Relaxed structures from a DFT study of these cases:
- a 2-atom Ni cluster on Si(111), with one H on each top Si atom
- a single Ni adatom on Si(111), with one H on each top Si atom
- a 3-atom Ni cluster on Si(111), with one H on each top Si atom

They can include metastable forms and reference structures, such as a clean host or a free molecule. Learned potentials proposed many of the starting structures, and made any amorphous part.

A slab (H18NiSi54), relaxed in r2SCAN+rVV10 with the first 27 atoms held:
73
Lattice="11.531 0 0 -5.7655 9.9861 0 0 0 28.5" pbc="T T F"
H 1.922 1.11 2
H 5.766 1.11 2
H 9.609 1.11 2
H 0 4.438 2
H 3.844 4.438 2
H 7.687 4.438 2
H -1.922 7.767 2
H 1.922 7.767 2
H 5.766 7.767 2
Si 1.922 1.11 3.496
Si 5.766 1.11 3.496
Si 9.609 1.11 3.496
Si 0 4.438 3.496
Si 3.844 4.438 3.496
Si 7.687 4.438 3.496
Si -1.922 7.767 3.496
Si 1.922 7.767 3.496
Si 5.766 7.767 3.496
Si 0 0 4.28
Si 3.844 0 4.28
Si 7.687 0 4.28
Si -1.922 3.329 4.28
Si 1.922 3.329 4.28
Si 5.766 3.329 4.28
Si -3.844 6.657 4.28
Si 0 6.657 4.28
Si 3.844 6.657 4.28
Si 0 0 6.63
Si -1.919 3.326 6.626
Si 1.919 3.325 6.627
Si 5.766 3.328 6.648
Si -3.845 6.661 6.627
Si 0 6.657 6.623
Si 3.845 6.661 6.627
Si -1.926 9.985 6.627
Si 1.926 9.985 6.626
Si 0 2.216 7.422
Si 3.833 2.212 7.422
Si 7.699 2.212 7.421
Si -1.924 5.547 7.397
Si 1.924 5.546 7.397
Si 5.766 5.56 7.423
Si -3.846 8.878 7.422
Si 0 8.879 7.396
Si 3.846 8.878 7.422
Si -1.927 5.545 9.737
Si 1.927 5.545 9.737
Si 0 8.882 9.737
Si 0 2.224 9.777
Si 3.793 2.189 9.782
Si 7.737 2.19 9.781
Si 5.766 5.607 9.782
Si -3.839 8.874 9.777
Si 3.839 8.875 9.777
Ni 5.765 3.329 9.881
Si 0 4.451 10.51
Si -1.911 7.761 10.51
Si 1.911 7.76 10.51
Si 1.899 1.097 10.567
Si 5.764 1.076 10.571
Si 9.63 1.097 10.567
Si 3.815 4.455 10.572
Si 7.716 4.456 10.571
Si 5.765 7.794 10.567
H 0 4.468 12.006
H -1.895 7.752 12.006
H 1.896 7.752 12.006
H 5.765 0.991 12.063
H 1.903 1.099 12.061
H 9.627 1.1 12.061
H 3.741 4.497 12.064
H 7.79 4.497 12.063
H 5.765 7.789 12.062

A slab (H18NiSi54), relaxed in r2SCAN+rVV10 with the first 27 atoms held:
73
Lattice="11.531 0 0 -5.7655 9.9861 0 0 0 28.5" pbc="T T F"
H 1.922 1.11 2
H 5.766 1.11 2
H 9.609 1.11 2
H 0 4.438 2
H 3.844 4.438 2
H 7.687 4.438 2
H -1.922 7.767 2
H 1.922 7.767 2
H 5.766 7.767 2
Si 1.922 1.11 3.496
Si 5.766 1.11 3.496
Si 9.609 1.11 3.496
Si 0 4.438 3.496
Si 3.844 4.438 3.496
Si 7.687 4.438 3.496
Si -1.922 7.767 3.496
Si 1.922 7.767 3.496
Si 5.766 7.767 3.496
Si 0 0 4.28
Si 3.844 0 4.28
Si 7.687 0 4.28
Si -1.922 3.329 4.28
Si 1.922 3.329 4.28
Si 5.766 3.329 4.28
Si -3.844 6.657 4.28
Si 0 6.657 4.28
Si 3.844 6.657 4.28
Si 3.843 0 6.649
Si -1.922 3.329 6.624
Si 1.922 3.333 6.627
Si 5.765 3.333 6.627
Si 0.003 6.656 6.627
Si 3.843 6.658 6.631
Si 7.683 6.656 6.627
Si 1.925 9.984 6.627
Si 5.762 9.984 6.627
Si 0.002 2.218 7.398
Si 3.844 2.233 7.422
Si 7.685 2.218 7.399
Si 1.924 5.55 7.422
Si 5.762 5.55 7.422
Si -1.922 5.55 7.399
Si -3.855 8.87 7.422
Si 0.011 8.87 7.421
Si 3.843 8.874 7.422
Si 0.006 2.216 9.74
Si 7.681 2.216 9.74
Si -1.923 5.554 9.74
Ni 3.841 0.002 9.849
Si 3.844 2.281 9.781
Si 1.915 5.547 9.778
Si 5.769 5.546 9.778
Si -3.897 8.846 9.781
Si 0.049 8.848 9.78
Si 3.842 8.883 9.778
Si 9.609 1.123 10.512
Si -0.012 4.432 10.512
Si 7.697 4.432 10.512
Si 1.896 1.124 10.571
Si 5.789 1.127 10.569
Si 3.842 4.467 10.568
Si -1.925 7.738 10.569
Si 1.942 7.756 10.568
Si 5.74 7.755 10.568
H 9.609 1.139 12.008
H -0.026 4.424 12.008
H 7.711 4.424 12.008
H 1.827 1.164 12.062
H 5.856 1.166 12.061
H 3.842 4.461 12.062
H -1.925 7.661 12.061
H 1.937 7.758 12.062
H 5.745 7.757 12.062

A slab (H18NiSi54), relaxed in PBEsol with the first 27 atoms held:
73
Lattice="11.531 0 0 -5.7655 9.9861 0 0 0 28.5" pbc="T T F"
H 1.922 1.11 2
H 5.766 1.11 2
H 9.609 1.11 2
H 0 4.438 2
H 3.844 4.438 2
H 7.687 4.438 2
H -1.922 7.767 2
H 1.922 7.767 2
H 5.766 7.767 2
Si 1.922 1.11 3.496
Si 5.766 1.11 3.496
Si 9.609 1.11 3.496
Si 0 4.438 3.496
Si 3.844 4.438 3.496
Si 7.687 4.438 3.496
Si -1.922 7.767 3.496
Si 1.922 7.767 3.496
Si 5.766 7.767 3.496
Si 0 0 4.28
Si 3.844 0 4.28
Si 7.687 0 4.28
Si -1.922 3.329 4.28
Si 1.922 3.329 4.28
Si 5.766 3.329 4.28
Si -3.844 6.657 4.28
Si 0 6.657 4.28
Si 3.844 6.657 4.28
Si 0 0 6.627
Si -1.918 3.327 6.623
Si 1.918 3.327 6.623
Si -3.843 6.662 6.623
Si 0 6.657 6.621
Si 3.843 6.662 6.623
Si -1.925 9.984 6.623
Si 1.925 9.984 6.623
Si 5.766 3.329 6.652
Si 0 2.216 7.416
Si 3.831 2.212 7.415
Si 7.7 2.212 7.415
Si -1.923 5.547 7.392
Si 1.923 5.547 7.392
Si 5.766 5.562 7.415
Si -3.846 8.878 7.416
Si 0 8.878 7.392
Si 3.846 8.878 7.416
Si -1.93 5.543 9.731
Si 1.93 5.543 9.731
Si 0 8.886 9.731
Si 0 2.226 9.768
Si 3.786 2.186 9.768
Si 7.746 2.185 9.768
Ni 5.766 3.329 9.764
Si 5.766 5.614 9.768
Si -3.837 8.873 9.768
Si 3.838 8.873 9.768
Si 5.766 1.089 10.546
Si 3.826 4.449 10.546
Si 7.706 4.448 10.546
Si 0 4.453 10.5
Si -1.909 7.759 10.5
Si 1.909 7.759 10.5
Si 1.895 1.094 10.557
Si 9.637 1.093 10.557
Si 5.766 7.798 10.557
H 5.766 1.024 12.05
H 0 4.468 12.007
H 3.77 4.481 12.05
H -1.896 7.752 12.007
H 1.896 7.752 12.007
H 1.906 1.1 12.063
H 9.626 1.099 12.063
H 7.761 4.48 12.05
H 5.766 7.786 12.063

A slab (H18NiSi54), relaxed in rev-vdW-DF2 with the first 27 atoms held:
73
Lattice="11.531 0 0 -5.7655 9.9861 0 0 0 28.5" pbc="T T F"
H 1.922 1.11 2
H 5.766 1.11 2
H 9.609 1.11 2
H 0 4.438 2
H 3.844 4.438 2
H 7.687 4.438 2
H -1.922 7.767 2
H 1.922 7.767 2
H 5.766 7.767 2
Si 1.922 1.11 3.496
Si 5.766 1.11 3.496
Si 9.609 1.11 3.496
Si 0 4.438 3.496
Si 3.844 4.438 3.496
Si 7.687 4.438 3.496
Si -1.922 7.767 3.496
Si 1.922 7.767 3.496
Si 5.766 7.767 3.496
Si 0 0 4.28
Si 3.844 0 4.28
Si 7.687 0 4.28
Si -1.922 3.329 4.28
Si 1.922 3.329 4.28
Si 5.766 3.329 4.28
Si -3.844 6.657 4.28
Si 0 6.657 4.28
Si 3.844 6.657 4.28
Si 0 0 6.639
Si 3.839 -0.001 6.634
Si -1.919 3.325 6.634
Si 1.919 3.325 6.634
Si -3.845 6.662 6.635
Si 0 6.657 6.63
Si 3.845 6.662 6.635
Si 1.926 9.985 6.634
Si 5.766 3.329 6.661
Si 0 2.216 7.439
Si 3.832 2.212 7.44
Si 7.699 2.212 7.44
Si -1.924 5.547 7.411
Si 1.924 5.547 7.411
Si 5.766 5.561 7.441
Si -3.846 8.878 7.439
Si 0 8.879 7.411
Si 3.847 8.878 7.439
Si 0 2.225 9.802
Si 3.786 2.186 9.807
Si 7.745 2.186 9.807
Si -1.924 5.547 9.758
Si 1.925 5.546 9.758
Si 5.766 5.615 9.807
Si -3.839 8.874 9.802
Si 0 8.879 9.758
Si 3.839 8.874 9.802
Ni 5.766 3.329 9.923
Si 0 4.452 10.542
Si -1.91 7.76 10.542
Si 1.91 7.76 10.542
Si 1.895 1.094 10.604
Si 5.765 1.068 10.604
Si 9.636 1.095 10.604
Si 3.808 4.459 10.605
Si 7.723 4.459 10.605
Si 5.765 7.798 10.604
H 0 4.471 12.048
H -1.893 7.75 12.048
H 1.893 7.75 12.048
H 5.766 0.981 12.106
H 1.901 1.097 12.109
H 9.63 1.098 12.109
H 3.732 4.503 12.106
H 7.799 4.503 12.106
H 5.766 7.792 12.109

A slab (H18Ni2Si54), relaxed in r2SCAN+rVV10 with the first 27 atoms held:
74
Lattice="11.531 0 0 -5.7655 9.9861 0 0 0 28.5" pbc="T T F"
H 1.922 1.11 2
H 5.766 1.11 2
H 9.609 1.11 2
H 0 4.438 2
H 3.844 4.438 2
H 7.687 4.438 2
H -1.922 7.767 2
H 1.922 7.767 2
H 5.766 7.767 2
Si 1.922 1.11 3.496
Si 5.766 1.11 3.496
Si 9.609 1.11 3.496
Si 0 4.438 3.496
Si 3.844 4.438 3.496
Si 7.687 4.438 3.496
Si -1.922 7.767 3.496
Si 1.922 7.767 3.496
Si 5.766 7.767 3.496
Si 0 0 4.28
Si 3.844 0 4.28
Si 7.687 0 4.28
Si -1.922 3.329 4.28
Si 1.922 3.329 4.28
Si 5.766 3.329 4.28
Si -3.844 6.657 4.28
Si 0 6.657 4.28
Si 3.844 6.657 4.28
Si 3.848 0.006 6.639
Si 7.687 -0.001 6.641
Si 5.767 3.315 6.638
Si 9.573 3.343 6.607
Si 1.968 3.355 6.616
Si -3.835 6.662 6.637
Si 0.008 6.657 6.639
Si 3.833 6.664 6.638
Si 5.761 9.947 6.607
Si 0.007 2.223 7.164
Si -1.912 5.547 7.431
Si 5.763 5.545 7.382
Si -3.839 8.884 7.431
Si 0 8.875 7.433
Si 3.851 2.212 7.463
Si 7.687 2.209 7.455
Si 1.921 5.556 7.464
Si 3.836 8.88 7.455
Si -0.011 2.206 9.41
Si 5.748 5.536 9.716
Si 3.838 2.188 9.838
Si 7.691 2.209 9.83
Si -1.949 5.534 9.793
Si 1.893 5.554 9.84
Si -3.867 8.855 9.793
Si -0.003 8.872 9.79
Si 3.838 8.881 9.829
Si 9.707 1.163 10.447
Si 1.77 1.083 10.516
Ni 1.935 3.334 10.488
Si -0.097 4.313 10.515
Si 7.65 4.441 10.537
Si 5.751 7.73 10.537
Si 5.76 1.092 10.595
Si 3.896 4.465 10.627
Si -1.925 7.762 10.552
Si 1.906 7.767 10.595
Ni -0.051 2.186 11.615
H 1.158 1.107 12.035
H 10.093 1.381 12.021
H -0.388 3.771 12.034
H 7.626 4.485 12.032
H 5.777 7.687 12.032
H -1.926 7.763 12.048
H 5.776 1.061 12.09
H 4.102 4.578 12.107
H 1.889 7.798 12.09

A slab (H18Ni2Si54), relaxed in PBEsol with the first 27 atoms held:
74
Lattice="11.531 0 0 -5.7655 9.9861 0 0 0 28.5" pbc="T T F"
H 1.922 1.11 2
H 5.766 1.11 2
H 9.609 1.11 2
H 0 4.438 2
H 3.844 4.438 2
H 7.687 4.438 2
H -1.922 7.767 2
H 1.922 7.767 2
H 5.766 7.767 2
Si 1.922 1.11 3.496
Si 5.766 1.11 3.496
Si 9.609 1.11 3.496
Si 0 4.438 3.496
Si 3.844 4.438 3.496
Si 7.687 4.438 3.496
Si -1.922 7.767 3.496
Si 1.922 7.767 3.496
Si 5.766 7.767 3.496
Si 0 0 4.28
Si 3.844 0 4.28
Si 7.687 0 4.28
Si -1.922 3.329 4.28
Si 1.922 3.329 4.28
Si 5.766 3.329 4.28
Si -3.844 6.657 4.28
Si 0 6.657 4.28
Si 3.844 6.657 4.28
Si 3.848 0.007 6.636
Si 7.686 -0.001 6.638
Si 5.767 3.314 6.635
Si 9.568 3.345 6.605
Si 1.974 3.359 6.614
Si -3.834 6.663 6.635
Si 0.009 6.657 6.636
Si 3.831 6.666 6.634
Si 5.759 9.943 6.605
Si 0.007 2.224 7.133
Si -1.911 5.549 7.429
Si 5.761 5.546 7.373
Si -3.838 8.886 7.429
Si -0.001 8.876 7.429
Si 3.852 2.213 7.463
Si 7.686 2.208 7.454
Si 1.921 5.558 7.463
Si 3.834 8.881 7.454
Si -0.012 2.211 9.379
Si 5.741 5.534 9.704
Si 3.834 2.187 9.834
Si 7.689 2.208 9.826
Si -1.956 5.535 9.789
Si 1.888 5.556 9.834
Si -3.872 8.852 9.789
Si -0.006 8.873 9.785
Si 3.835 8.884 9.826
Si 9.711 1.169 10.435
Si 1.761 1.082 10.501
Ni 1.932 3.335 10.475
Si -0.104 4.312 10.501
Si 7.642 4.441 10.528
Si 5.745 7.727 10.528
Si -1.927 7.764 10.547
Si 5.757 1.093 10.589
Si 3.891 4.466 10.623
Si 1.903 7.769 10.589
Ni -0.055 2.188 11.593
H 1.134 1.118 12.036
H 10.105 1.395 12.028
H -0.387 3.752 12.037
H 7.615 4.487 12.034
H 5.771 7.681 12.034
H 5.775 1.061 12.095
H 4.103 4.587 12.113
H -1.928 7.764 12.054
H 1.884 7.8 12.095

A slab (H18Ni2Si54), relaxed in rev-vdW-DF2 with the first 27 atoms held:
74
Lattice="11.531 0 0 -5.7655 9.9861 0 0 0 28.5" pbc="T T F"
H 1.922 1.11 2
H 5.766 1.11 2
H 9.609 1.11 2
H 0 4.438 2
H 3.844 4.438 2
H 7.687 4.438 2
H -1.922 7.767 2
H 1.922 7.767 2
H 5.766 7.767 2
Si 1.922 1.11 3.496
Si 5.766 1.11 3.496
Si 9.609 1.11 3.496
Si 0 4.438 3.496
Si 3.844 4.438 3.496
Si 7.687 4.438 3.496
Si -1.922 7.767 3.496
Si 1.922 7.767 3.496
Si 5.766 7.767 3.496
Si 0 0 4.28
Si 3.844 0 4.28
Si 7.687 0 4.28
Si -1.922 3.329 4.28
Si 1.922 3.329 4.28
Si 5.766 3.329 4.28
Si -3.844 6.657 4.28
Si 0 6.657 4.28
Si 3.844 6.657 4.28
Si 3.847 0.008 6.648
Si 7.686 0 6.65
Si 5.767 3.314 6.645
Si 9.572 3.343 6.617
Si 1.969 3.356 6.627
Si -3.835 6.663 6.644
Si 0.009 6.657 6.648
Si 3.832 6.665 6.645
Si 5.759 9.947 6.617
Si 0.006 2.223 7.185
Si -1.913 5.548 7.447
Si 5.762 5.546 7.394
Si -3.839 8.885 7.447
Si 3.852 2.215 7.483
Si 7.685 2.21 7.474
Si 1.922 5.557 7.484
Si -0.001 8.876 7.45
Si 3.834 8.88 7.474
Si -0.023 2.205 9.443
Si 5.749 5.538 9.734
Si -1.957 5.538 9.816
Si -3.87 8.851 9.816
Si -0.006 8.873 9.816
Si 3.841 2.191 9.864
Si 7.685 2.21 9.856
Si 1.895 5.56 9.865
Si 3.834 8.879 9.856
Si 1.768 1.076 10.548
Si 9.696 1.159 10.487
Ni 1.937 3.338 10.541
Si -0.106 4.321 10.548
Si 5.757 1.091 10.631
Si 7.645 4.442 10.571
Si 5.747 7.729 10.571
Si -1.927 7.764 10.588
Si 1.902 7.769 10.631
Si 3.904 4.473 10.668
Ni -0.061 2.184 11.683
H 1.156 1.082 12.076
H 5.773 1.061 12.136
H 10.064 1.371 12.075
H -0.409 3.789 12.077
H 7.618 4.489 12.075
H 5.775 7.682 12.076
H -1.929 7.763 12.094
H 1.884 7.799 12.137
H 4.124 4.599 12.155

A slab (H18Ni3Si54), relaxed in r2SCAN+rVV10 with the first 27 atoms held:
75
Lattice="11.531 0 0 -5.7655 9.9861 0 0 0 28.5" pbc="T T F"
H 1.922 1.11 2
H 5.766 1.11 2
H 9.609 1.11 2
H 0 4.438 2
H 3.844 4.438 2
H 7.687 4.438 2
H -1.922 7.767 2
H 1.922 7.767 2
H 5.766 7.767 2
Si 1.922 1.11 3.496
Si 5.766 1.11 3.496
Si 9.609 1.11 3.496
Si 0 4.438 3.496
Si 3.844 4.438 3.496
Si 7.687 4.438 3.496
Si -1.922 7.767 3.496
Si 1.922 7.767 3.496
Si 5.766 7.767 3.496
Si 0 0 4.28
Si 3.844 0 4.28
Si 7.687 0 4.28
Si -1.922 3.329 4.28
Si 1.922 3.329 4.28
Si 5.766 3.329 4.28
Si -3.844 6.657 4.28
Si 0 6.657 4.28
Si 3.844 6.657 4.28
Si 0.006 0.005 6.638
Si 9.591 3.308 6.642
Si 1.899 3.352 6.612
Si 5.805 3.35 6.624
Si -3.85 6.686 6.632
Si 0.013 6.654 6.623
Si 3.838 6.665 6.643
Si -1.918 9.946 6.605
Si 1.925 9.981 6.642
Si 3.86 2.208 7.22
Si 0.002 2.226 7.427
Si -1.926 5.549 7.357
Si 5.767 5.565 7.427
Si 0.006 8.865 7.426
Si 3.853 8.883 7.444
Si 7.672 2.196 7.482
Si 1.922 5.552 7.459
Si -3.839 8.9 7.467
Si 3.599 2.228 9.471
Si -1.946 5.582 9.679
Si 0.075 2.241 9.775
Si 1.923 5.559 9.831
Si 5.825 5.598 9.782
Si 0.019 8.847 9.779
Si 3.89 8.895 9.806
Si -3.792 9.015 9.842
Si 7.705 2.198 9.86
Ni 4.062 0.206 10.448
Si 3.949 4.359 10.433
Si 7.726 4.444 10.532
Si 9.702 1.13 10.573
Ni 1.902 3.286 10.598
Si -0.091 4.491 10.582
Si -1.889 7.744 10.584
Si 1.963 7.795 10.598
Si 5.838 7.821 10.576
Si 2.066 1.116 11.064
Si 6.013 1.078 11.126
Ni 4.15 2.409 11.636
H 4.162 3.962 12.035
H 7.773 4.517 12.024
H 9.715 1.124 12.068
H -0.276 4.577 12.066
H -1.86 7.551 12.066
H 1.947 7.8 12.091
H 5.805 7.787 12.071
H 6.81 0.378 12.182
H 5.575 2.324 12.214

A slab (H18Ni3Si54), relaxed in PBEsol with the first 27 atoms held:
75
Lattice="11.531 0 0 -5.7655 9.9861 0 0 0 28.5" pbc="T T F"
H 1.922 1.11 2
H 5.766 1.11 2
H 9.609 1.11 2
H 0 4.438 2
H 3.844 4.438 2
H 7.687 4.438 2
H -1.922 7.767 2
H 1.922 7.767 2
H 5.766 7.767 2
Si 1.922 1.11 3.496
Si 5.766 1.11 3.496
Si 9.609 1.11 3.496
Si 0 4.438 3.496
Si 3.844 4.438 3.496
Si 7.687 4.438 3.496
Si -1.922 7.767 3.496
Si 1.922 7.767 3.496
Si 5.766 7.767 3.496
Si 0 0 4.28
Si 3.844 0 4.28
Si 7.687 0 4.28
Si -1.922 3.329 4.28
Si 1.922 3.329 4.28
Si 5.766 3.329 4.28
Si -3.844 6.657 4.28
Si 0 6.657 4.28
Si 3.844 6.657 4.28
Si 0.006 0.005 6.634
Si 9.592 3.306 6.638
Si 1.896 3.355 6.611
Si 5.81 3.354 6.622
Si -3.85 6.686 6.629
Si 0.016 6.654 6.62
Si 3.836 6.666 6.641
Si -1.919 9.94 6.603
Si 1.925 9.981 6.638
Si 3.86 2.206 7.193
Si -1.925 5.549 7.346
Si 0.004 2.224 7.424
Si 5.766 5.567 7.424
Si 0.007 8.866 7.422
Si 3.854 8.884 7.439
Si 7.675 2.196 7.476
Si 1.924 5.553 7.462
Si -3.842 8.899 7.463
Si 3.58 2.215 9.443
Si -1.944 5.589 9.667
Si 0.09 2.233 9.769
Si 7.703 2.196 9.848
Si 1.926 5.559 9.83
Si 5.833 5.607 9.776
Si 0.026 8.851 9.773
Si 3.892 8.898 9.799
Si -3.791 9.031 9.833
Ni 4.037 0.191 10.43
Si 3.961 4.349 10.407
Si 7.731 4.443 10.518
Si 9.703 1.134 10.561
Ni 1.907 3.292 10.599
Si -0.091 4.489 10.572
Si -1.888 7.751 10.578
Si 1.967 7.799 10.592
Si 5.844 7.831 10.567
Si 2.065 1.121 11.093
Si 6.005 1.071 11.097
Ni 4.155 2.4 11.608
H 4.186 3.934 12.032
H 7.779 4.516 12.023
H 9.712 1.125 12.068
H -0.285 4.58 12.066
H -1.856 7.541 12.069
H 1.948 7.814 12.097
H 5.809 7.797 12.073
H 6.82 0.364 12.155
H 5.564 2.318 12.225

A slab (H18Ni3Si54), relaxed in rev-vdW-DF2 with the first 27 atoms held:
75
Lattice="11.531 0 0 -5.7655 9.9861 0 0 0 28.5" pbc="T T F"
H 1.922 1.11 2
H 5.766 1.11 2
H 9.609 1.11 2
H 0 4.438 2
H 3.844 4.438 2
H 7.687 4.438 2
H -1.922 7.767 2
H 1.922 7.767 2
H 5.766 7.767 2
Si 1.922 1.11 3.496
Si 5.766 1.11 3.496
Si 9.609 1.11 3.496
Si 0 4.438 3.496
Si 3.844 4.438 3.496
Si 7.687 4.438 3.496
Si -1.922 7.767 3.496
Si 1.922 7.767 3.496
Si 5.766 7.767 3.496
Si 0 0 4.28
Si 3.844 0 4.28
Si 7.687 0 4.28
Si -1.922 3.329 4.28
Si 1.922 3.329 4.28
Si 5.766 3.329 4.28
Si -3.844 6.657 4.28
Si 0 6.657 4.28
Si 3.844 6.657 4.28
Si 0.008 0.006 6.646
Si 5.803 3.35 6.636
Si 9.588 3.306 6.649
Si 1.898 3.353 6.62
Si -3.849 6.689 6.639
Si 0.015 6.653 6.63
Si -1.917 9.946 6.615
Si 1.925 9.979 6.65
Si 3.837 6.665 6.652
Si 3.854 2.207 7.246
Si 0.002 2.227 7.441
Si -1.926 5.549 7.366
Si 5.769 5.567 7.44
Si 0.007 8.864 7.444
Si 7.671 2.193 7.5
Si 1.923 5.551 7.479
Si -3.838 8.902 7.487
Si 3.856 8.883 7.461
Si 3.602 2.226 9.511
Si -1.95 5.582 9.693
Si 0.082 2.237 9.793
Si 5.837 5.609 9.799
Si 0.026 8.839 9.805
Si 3.895 8.895 9.83
Si 7.709 2.195 9.885
Si 1.919 5.56 9.858
Si -3.784 9.03 9.871
Ni 4.074 0.213 10.489
Si 3.959 4.374 10.459
Si 9.71 1.13 10.602
Si 7.728 4.442 10.561
Si -0.1 4.492 10.61
Si -1.888 7.737 10.615
Si 1.971 7.795 10.632
Si 5.848 7.829 10.607
Ni 1.901 3.268 10.651
Si 2.07 1.099 11.189
Si 6.039 1.078 11.179
Ni 4.183 2.431 11.697
H 9.727 1.127 12.107
H 4.181 4.007 12.076
H 7.779 4.523 12.063
H -0.295 4.586 12.103
H -1.856 7.532 12.105
H 1.955 7.796 12.135
H 5.812 7.789 12.112
H 6.848 0.36 12.227
H 5.619 2.329 12.289
